Relaxed structures: amorphous Al39Hf34Sr27 oxynitride with 25% N

A learned potential made each cell by melting and quenching, and DFT then relaxed it at 0 K.

A cell of the glass, with its volume free (Al16Hf14N14O42Sr11), relaxed in r2SCAN+rVV10:
97
Lattice="11.09 0 0 0 11.09 0 0 0 11.09" pbc="T T T"
Hf 0.909 10.4 0.031
N 7.451 10.13 0.186
Al 6.123 3.236 0.284
O 6.513 4.962 0.324
O 10.73 8.77 0.327
Al 1.076 2.484 0.492
Hf 8.276 5.965 0.629
O 2.554 6.265 0.623
Al 6.633 8.5 0.651
O 1.838 0.953 0.77
O 4.484 3.105 0.876
O 10.39 0.169 1.079
Hf 2.925 4.441 1.146
O 2.338 9.267 1.078
N 7.357 2.208 1.194
O 5.004 8.3 1.275
Al 6.913 0.39 1.422
Hf 9.207 9.599 1.554
O 5.168 0.205 1.813
N 7.865 7.763 1.797
N 10.034 5.895 1.859
N 1.299 3.425 1.982
Sr 1.013 7.522 2.149
Hf 3.947 9.787 2.239
Al 0.07 4.611 2.648
O 7.711 5.131 2.724
O 8.064 11.008 2.692
Sr 5.546 6.225 2.841
Hf 7.898 3.199 2.927
Sr 0.368 1.014 3.042
O 3.67 4.628 3.026
Sr 4.008 2.087 3.11
N 10.104 8.808 3.192
O 10.018 3.306 3.279
O 2.484 10.846 3.322
Hf 8.941 7.004 3.38
O 6.114 2.941 3.852
N 1.068 5.555 3.916
N 4.518 9.218 4.156
Al 2.79 5.152 4.485
Sr 7.157 10.312 4.732
O 7.148 7.52 4.75
O 8.348 2.904 5.031
Al 10.537 8.823 4.95
Al 10.054 3.183 5.058
N 4.368 6.07 5.241
Hf 2.917 10.284 5.21
O 1.227 8.921 5.265
O 3.446 1.134 5.396
Al 0.154 5.922 5.434
N 9.912 7.129 5.358
O 0.122 1.919 5.456
Al 6.665 2.769 5.488
Hf 5.134 7.908 5.62
O 9.288 9.699 5.844
N 2.704 3.969 6.016
O 6.762 1.157 6.12
O 10.37 4.509 6.103
Hf 1.971 2.042 6.372
Al 4.394 4.688 6.504
O 1.516 6.459 6.491
Hf 8.308 7.726 6.592
Al 1.937 8.117 6.742
O 5.815 3.628 6.781
N 3.617 8.906 6.808
O 1.546 11.039 6.799
N 6.467 8.821 7.122
Sr 9.826 0.446 7.232
O 8.165 5.853 7.384
Al 2.082 5.107 7.486
Al 4.91 9.707 7.889
O 4.965 0.386 8.14
Hf 6.548 1.579 8.066
O 8.663 2.72 8.1
Hf 9.509 4.512 8.089
O 3.781 5.373 8.072
O 1.911 2.185 8.31
O 1.189 8.535 8.25
O 8.979 8.43 8.381
Al 1.389 10.301 8.383
N 0.534 4.847 8.471
O 7.791 0.143 8.658
Sr 6.288 5.432 8.983
Hf 7.362 9.279 9.204
Al 1.054 3.361 9.298
O 11.066 10.877 9.293
O 5.311 9.128 9.502
Sr 10.716 7.226 9.558
O 6.043 2.738 9.664
O 2.51 10.356 9.71
O 9.028 5.307 9.928
Sr 3.722 1.376 10.102
Sr 3.376 8.02 10.285
Sr 9.027 1.36 10.447
O 10.939 2.659 10.364
O 7.225 7.453 10.376
O 2.28 3.405 10.558

A cell of the glass, with its volume free (Al16Hf14N14O42Sr11), relaxed in r2SCAN+rVV10:
97
Lattice="11.2139 0 0 0 11.2139 0 0 0 11.2139" pbc="T T T"
Al 7.47 3.403 0.043
O 8.863 8.011 0.025
N 0.511 6.94 0.13
O 3.045 8.501 0.057
Hf 10.822 2.741 0.488
O 3.267 0.008 0.552
O 9.061 3.867 0.638
Al 10.154 11.008 0.638
Al 4.798 1.455 0.661
N 0.43 9.809 0.696
Hf 4.527 9.631 0.875
Al 1.596 0.077 1.106
O 6.329 2.508 1.09
N 3.991 5.503 1.068
O 5.763 11.193 1.08
O 9.62 1.35 1.285
Hf 10.446 7.856 1.393
Sr 7.2 6.994 1.517
O 0.802 3.807 1.671
O 3.878 2.541 1.817
Hf 5.346 4.19 1.906
O 9.556 10.066 2.111
Sr 2.507 7.316 2.205
O 9.344 6.532 2.328
Sr 7.658 0.577 2.564
O 4.208 9.069 2.711
Al 0.078 9.994 2.676
N 1.219 0.174 2.863
Hf 2.483 3.726 2.908
Sr 9.715 4.346 3.078
O 7.146 4.764 3.053
N 0.167 8.316 3.343
O 6.916 8.484 3.38
O 2.162 5.558 3.72
N 4.575 4.189 3.852
O 6.682 2.039 4.274
Hf 5.309 8.743 4.423
N 1.8 2.788 4.484
Sr 8.799 7.546 4.506
Hf 1.009 0.857 4.726
Sr 4.383 1.481 4.664
Hf 6.807 3.893 4.813
O 10.653 5.608 4.953
Al 1.159 5.855 5.083
O 4.181 7.278 5.056
Al 0.378 8.647 5.109
O 10.3 1.119 5.203
Hf 4.058 5.281 5.464
O 4.997 10.429 5.497
O 1.07 10.161 5.558
N 8.645 3.79 5.787
O 1.361 7.455 5.924
O 2.462 0.964 6.217
O 6.017 5.465 6.175
O 10.152 8.651 6.155
Al 9.621 2.293 6.308
O 6.524 8.513 6.272
O 4.22 3.293 6.459
Al 10.03 4.913 6.486
N 2.193 5.133 6.471
Hf 2.209 3.009 6.638
O 11.07 3.374 6.821
Al 6.046 10.183 6.949
O 8.428 6.673 7.003
Sr 2.943 9.406 7.031
Al 6.693 6.882 7.058
O 6.918 0.434 7.376
Al 1.367 6.435 7.501
Al 9.907 7.523 7.492
Sr 10.977 10.621 7.561
N 10.83 5.985 7.817
N 9.703 1.514 8.039
O 4.982 9.724 8.303
Al 11.123 2.687 8.51
N 1.732 2.423 8.562
Sr 5.356 3.228 8.617
O 6.058 7.058 8.693
O 2.047 7.532 8.654
Hf 8.083 0.74 8.944
O 10.222 8.596 8.89
O 7.525 9.59 9.052
O 1.756 10.363 9.065
O 4.002 5.03 9.321
Al 6.016 8.717 9.282
Hf 2.41 0.965 9.746
O 7.44 2.37 9.807
O 10.886 3.688 9.922
Al 8.95 9.153 9.95
Sr 9.595 5.731 10.129
O 4.272 1.753 10.193
Hf 1.354 8.536 10.287
O 9.276 10.852 10.338
Sr 1.973 4.774 10.501
Hf 5.007 6.101 10.549
O 5.69 8.312 10.991
N 0.913 1.272 11.099
N 6.545 4.987 11.121

A cell of the glass, with its volume free (Al16Hf14N14O42Sr11), relaxed in r2SCAN+rVV10:
97
Lattice="11.0282 0 0 0 11.0282 0 0 0 11.0282" pbc="T T T"
O 4.337 4.997 0.079
Sr 1.009 8.381 0.137
O 3.586 8.325 0.194
O 2.491 3.212 0.487
Al 0.132 5.393 0.476
O 2.995 0.363 0.658
Hf 4.673 10.122 1.119
Hf 9.043 3.508 1.164
Al 1.096 2.561 1.265
N 7.472 4.813 1.314
Hf 4.416 6.826 1.281
O 6.003 0.562 1.396
O 10.584 6.654 1.474
Al 9.071 7.546 1.489
O 0.066 3.979 1.581
O 9.879 9.112 1.616
Sr 8.353 10.937 1.718
Sr 4.703 3.159 1.766
N 5.415 8.489 2.187
Al 2.335 0.297 2.342
O 1.514 9.775 2.273
O 2.823 6.602 2.577
N 9.159 2.101 2.691
O 5.176 5.549 2.802
N 1.35 1.747 2.918
Al 10.982 9.48 2.882
N 8.18 7.132 3.048
O 3.85 10.818 3.033
Hf 7.257 5.325 3.311
Al 10.648 1.429 3.68
Sr 10.929 6.044 3.71
Al 3.644 5.579 3.767
Hf 6.551 8.164 3.847
O 10.255 10.733 3.848
O 6.377 3.252 4.043
Al 8.12 2.693 4.098
N 3.406 3.786 4.133
O 0.07 8.35 4.218
Sr 5.869 0.262 4.295
Sr 2.808 8.758 4.266
O 7.773 9.626 4.424
N 8.88 4.402 4.504
Al 1.78 2.98 4.736
O 6.355 6.471 4.932
O 7.986 1.32 5.155
N 0.103 2.119 5.332
O 3.434 6.528 5.265
O 5.151 8.951 5.328
Hf 9.524 9.135 5.264
O 1.018 4.59 5.378
Hf 4.868 3.328 5.523
O 4.887 1.47 6.024
Hf 10.169 3.766 5.966
O 9.543 7.451 6.406
O 2.176 9.704 6.448
O 2.781 3.009 6.55
Hf 5.072 7.311 6.58
Hf 2.616 5.192 6.753
Sr 7.74 5.691 6.76
O 9.743 10.377 6.764
N 4.949 5.008 6.92
Hf 8.571 1.01 7.011
O 1.327 6.712 7
O 8.493 3.129 7.1
Sr 0.965 0.61 7.199
Al 10.7 6.708 7.566
O 6.673 7.636 7.628
Sr 4.573 10.634 7.577
O 10.148 5.028 7.665
O 7.075 0.196 7.869
Hf 1.87 8.562 8.018
N 3.867 7.913 8.191
Al 3.326 2.827 8.303
O 10.065 1.652 8.45
N 2.872 4.555 8.729
O 10.934 7.844 8.845
O 2.669 1.367 8.863
O 5.013 2.848 8.952
Hf 5.194 4.846 9.024
Sr 8.525 8.867 8.954
Hf 8.966 3.749 9.07
N 7.265 4.869 9.251
N 1.61 10.003 9.356
Al 4.723 8.255 9.779
Sr 6.527 1.11 10.021
Al 9.905 1.094 10.138
O 5.317 9.914 10.103
Al 1.979 0.497 10.227
O 5.709 6.891 10.442
O 8.947 10.716 10.391
Al 2.689 4.648 10.534
O 9.912 4.76 10.499
N 8.627 2.381 10.608
Al 7.3 5.961 10.786
O 1.621 5.945 10.894
O 0.48 1.361 11.001
O 8.318 7.367 10.964

A cell of the glass, with its volume free (Al16Hf14N14O42Sr11), relaxed in r2SCAN+rVV10:
97
Lattice="11.0441 0 0 0 11.0441 0 0 0 11.0441" pbc="T T T"
Sr 7.588 7.951 0.13
O 0.744 0.449 0.177
O 6.361 4.031 0.323
O 9.786 9.212 0.282
Sr 10.995 2.862 0.423
Sr 3.665 7.237 0.357
O 3.511 2.73 0.475
N 5.91 1.122 0.734
Al 5.248 2.765 1.033
Al 8.052 4.391 0.954
O 6.276 9.644 1.405
O 1.597 8.819 1.544
Sr 2.397 0.15 1.833
O 0.563 4.556 1.955
Al 6.604 0.201 2.205
O 8.41 0.541 2.23
Sr 2.798 4.465 2.384
N 8.601 4.527 2.644
O 5.075 3.208 2.727
O 3.346 6.907 2.751
Sr 9.931 9.125 2.755
Al 2.287 8.242 3.104
Al 10.41 4.332 3.165
O 8.125 7.574 3.313
O 10.514 2.554 3.412
Al 9.562 1.03 3.497
O 2.452 1.905 3.529
N 0.089 0.048 3.767
Al 8.483 5.948 3.793
N 5.747 0.609 3.9
O 0.822 8.113 4.031
O 2.93 9.618 4.181
Hf 4.241 2.133 4.314
Sr 7.094 3.355 4.281
O 10.208 5.726 4.371
Al 0.867 1.932 4.461
O 8.276 9.945 4.488
Sr 4.731 6.563 4.734
Al 7.435 8.439 4.71
O 5.704 8.715 4.677
Al 7.242 0.235 4.915
O 8.506 1.486 4.883
O 1.071 3.691 5.12
N 4.075 4.104 5.103
N 7.362 5.641 5.175
Hf 1.038 10.055 5.252
O 2.289 6.299 5.619
Hf 0.376 6.834 5.586
Hf 4.655 10.067 5.679
Al 2.413 4.535 5.827
N 0.88 1.063 6.131
N 4.12 1.398 6.299
N 10.846 8.704 6.325
O 7.744 8.117 6.499
N 6.565 10.885 6.572
O 6.453 2.997 6.747
O 2.724 10.261 6.79
Sr 9.413 0.634 7
Al 2.46 1.056 7.007
Hf 4.814 4.103 7.024
Hf 7.565 6.029 7.076
O 0.188 5.857 7.426
Al 9.393 8.485 7.366
Sr 0.022 3.318 7.457
N 5.592 5.906 7.48
N 5.037 8.912 7.517
Hf 5.736 1.282 7.701
N 2.738 4.238 7.684
Al 6.913 9.527 7.823
O 8.719 9.848 8.146
O 8.5 4.533 8.311
O 8.945 7.119 8.392
Al 4.963 7.298 8.456
O 3.148 7.487 8.743
Hf 3.297 9.588 8.652
O 2.148 1.611 8.752
O 7.448 1.611 8.838
Hf 1.801 5.939 8.816
O 4.508 0.225 8.978
O 10.433 1.411 9.019
O 5.099 3.132 8.992
O 1.243 9.965 9.101
Al 0.843 0.612 9.481
Hf 7.282 3.421 9.49
Hf 9.997 5.841 9.549
Hf 3.194 3.271 9.599
O 0.376 4.368 9.586
O 6.809 9.875 9.626
N 0.523 7.116 10.025
O 5.59 7.353 10.068
O 2.923 5.117 10.322
Sr 8.702 0.345 10.563
O 3.512 9.62 10.736
Hf 0.589 8.97 10.823
Hf 5.373 10.482 10.81
O 8.664 3.061 10.918
O 8.647 5.741 11.003

A cell of the glass, with its volume free (Al16Hf14N14O42Sr11), relaxed in r2SCAN+rVV10:
97
Lattice="10.9848 0 0 0 10.9848 0 0 0 10.9848" pbc="T T T"
Sr 5.095 5.675 0.225
Al 2.331 7.325 0.25
Sr 9.605 0.696 0.416
Al 8.468 3.892 0.353
O 3.722 0.717 0.457
Al 3.19 2.425 0.679
O 2.697 5.728 0.917
O 6.213 7.825 0.869
O 4.624 3.354 0.999
O 2.522 8.92 1.025
Al 7.258 9.268 0.966
O 8.969 9.273 1.05
O 9.914 3.314 1.246
O 7.149 4.54 1.33
Hf 2.04 10.865 1.413
O 7.287 1.956 1.721
Sr 10.844 8.32 1.948
N 1.937 2.238 1.998
Al 0.305 3.06 2.326
O 0.233 10.793 2.357
N 6.458 9.855 2.586
Hf 5.905 3.394 2.65
O 0.589 4.775 2.685
Al 5.916 7.817 2.701
Al 7.032 0.668 2.842
Hf 2.484 5.328 2.834
O 4.626 6.548 2.838
Sr 8.846 5.208 3.112
O 2.999 10.902 3.248
O 7.488 7.318 3.436
N 5.416 1.489 3.567
O 2.123 7.157 3.635
Hf 3.169 2.033 3.74
N 3.82 3.984 3.737
O 10.794 2.228 3.789
Hf 4.778 10.457 3.852
N 8.397 0.307 3.991
O 6.939 4.209 4.091
Hf 10.452 0.223 4.238
O 9.992 9.005 4.187
Hf 8.016 9.211 4.182
Al 3.782 7.308 4.253
N 5.048 8.532 4.523
O 9.493 4.298 5.242
O 1.065 10.521 5.381
Sr 7.512 2.273 5.473
N 2.351 2.266 5.577
O 1.408 4.853 5.596
Sr 6.399 6.244 5.566
Sr 0.827 8.101 5.595
Hf 0.181 3.062 5.652
O 3.71 6.325 5.726
O 4.412 10.969 5.786
Hf 3.455 4.232 5.884
N 7.371 8.998 6.074
N 10.045 1.441 6.319
O 5.395 4.126 6.513
Hf 2.483 0.142 6.68
Hf 5.331 9.295 6.713
Al 9.205 4.815 6.896
O 10.135 9.144 7.136
Al 8.599 8.308 7.199
Al 1.175 5.14 7.36
N 8.63 6.46 7.35
N 3.102 9.117 7.356
Al 10.162 10.911 7.372
O 7.891 3.66 7.53
O 5.352 7.472 7.576
N 10.703 4.061 7.662
O 1.254 6.862 7.679
Hf 3.395 7.089 7.815
N 2.874 4.655 7.935
O 0.83 0.088 8.042
Al 6.186 4.035 8.077
O 2.861 1.418 8.3
O 5.927 10.403 8.269
Hf 9.381 2.369 8.486
N 8.903 0.337 8.675
Al 3.381 3.086 8.746
O 5.11 3.017 8.976
O 8.057 8.52 8.961
Al 7.507 10.236 9.045
O 6.391 5.424 9.15
Sr 0.636 8.831 9.109
Hf 7.994 6.503 9.277
Al 1.366 1.254 9.38
O 10.9 2.211 9.721
O 3.429 7.374 9.849
O 8.171 2.719 10.085
Sr 4.424 9.632 10.124
O 2.374 2.887 10.204
Sr 0.537 4.686 10.469
O 9.087 5.367 10.469
O 1.106 0.001 10.627
Sr 6.037 1.677 10.646
O 6.838 10.394 10.686
O 0.64 7.202 10.886

A cell of the glass, with its volume free (Al16Hf14N14O43Sr12), relaxed in r2SCAN+rVV10:
99
Lattice="11.1561 0 0 0 11.1561 0 0 0 11.1561" pbc="T T T"
O 6.537 7.644 0.179
O 5.467 1.708 0.298
Al 5.404 8.991 0.384
Al 6.388 5.963 0.536
O 1.904 1.504 0.612
N 10.594 2.665 0.689
O 8.111 5.58 0.97
Sr 7.132 3.233 1.147
O 1.894 5.635 1.358
Hf 2.782 7.336 1.39
O 1.476 8.872 1.548
Sr 9.969 8.56 1.632
N 4.826 10.111 1.74
Al 5.166 0.817 1.814
Sr 9.081 0.647 1.91
O 5.459 5.265 1.915
Al 0.759 1.729 1.976
Sr 11.004 4.712 2.258
O 0.27 0.063 2.401
O 6.803 1.192 2.521
Sr 3.308 3.96 2.572
Al 8.223 5.877 2.655
O 4.136 1.785 2.793
O 8.282 9.76 2.875
O 6.991 7.056 2.988
Al 1.144 9.83 3.017
O 9.679 6.694 3.091
N 3.894 7.304 3.144
O 8.218 4.22 3.18
N 1.063 2.856 3.372
Al 5.461 6.286 3.492
Hf 4.366 9.331 3.587
O 0.082 8.794 3.936
O 2.539 10.087 4.064
Hf 7.538 8.558 4.234
Hf 6.986 0.799 4.425
O 8.95 1.312 4.369
O 0.681 5.686 4.569
O 5.263 10.906 4.617
Sr 3.184 1.307 4.804
Hf 10.611 7.248 4.977
Hf 7.821 3.955 5.096
N 6.106 5.33 5.055
N 5.662 8.303 5.107
Hf 0.905 3.752 5.192
N 3.049 4.101 5.251
O 9.852 3.997 5.466
N 6.473 2.426 5.619
Sr 2.745 6.62 5.554
O 7.57 10.265 5.603
Al 9.961 1.095 5.787
N 8.661 7.749 5.771
O 0.483 1.666 6.024
Hf 4.813 3.888 6.255
O 10.223 10.583 6.291
Sr 1.452 10.049 6.447
O 0.552 7.761 6.54
Al 8.898 9.499 6.545
Hf 5.653 9.849 6.62
Hf 6.669 6.626 6.836
O 3.842 10.659 6.765
O 8.985 2.007 7.037
O 8.046 4.684 7.058
Al 7.173 1.821 7.306
O 4.018 2.35 7.275
Al 9.637 3.769 7.337
N 0.383 3.878 7.485
O 6.591 0.184 7.735
O 5.621 5.071 7.733
Al 0.721 2.057 7.809
Al 3.609 0.79 7.949
N 5.684 8.221 7.951
O 1.889 0.823 8.15
N 3.079 6.112 8.061
O 8.685 9.318 8.224
Hf 1.474 5.144 8.729
O 7.673 6.481 8.748
O 2.299 9.122 8.708
N 6.593 2.633 8.788
Al 7.094 4.445 8.78
Sr 11.049 8.548 8.837
Hf 3.758 7.814 8.89
O 9.056 3.759 9.204
O 11.009 1.778 9.366
O 4.34 0.566 9.481
Hf 7.527 8.405 9.549
Sr 4.36 3.377 9.748
O 0.444 6.455 9.683
Hf 6.378 0.843 9.837
O 1.957 3.666 9.98
Al 9.552 2.344 10.243
Sr 9.49 5.816 10.284
O 6.283 4.783 10.413
O 6.436 9.965 10.401
O 9.253 8.218 10.565
Al 0.916 2.465 10.695
O 8.24 1.313 10.781
Sr 2.672 10.551 10.806
N 3.886 8.028 10.944
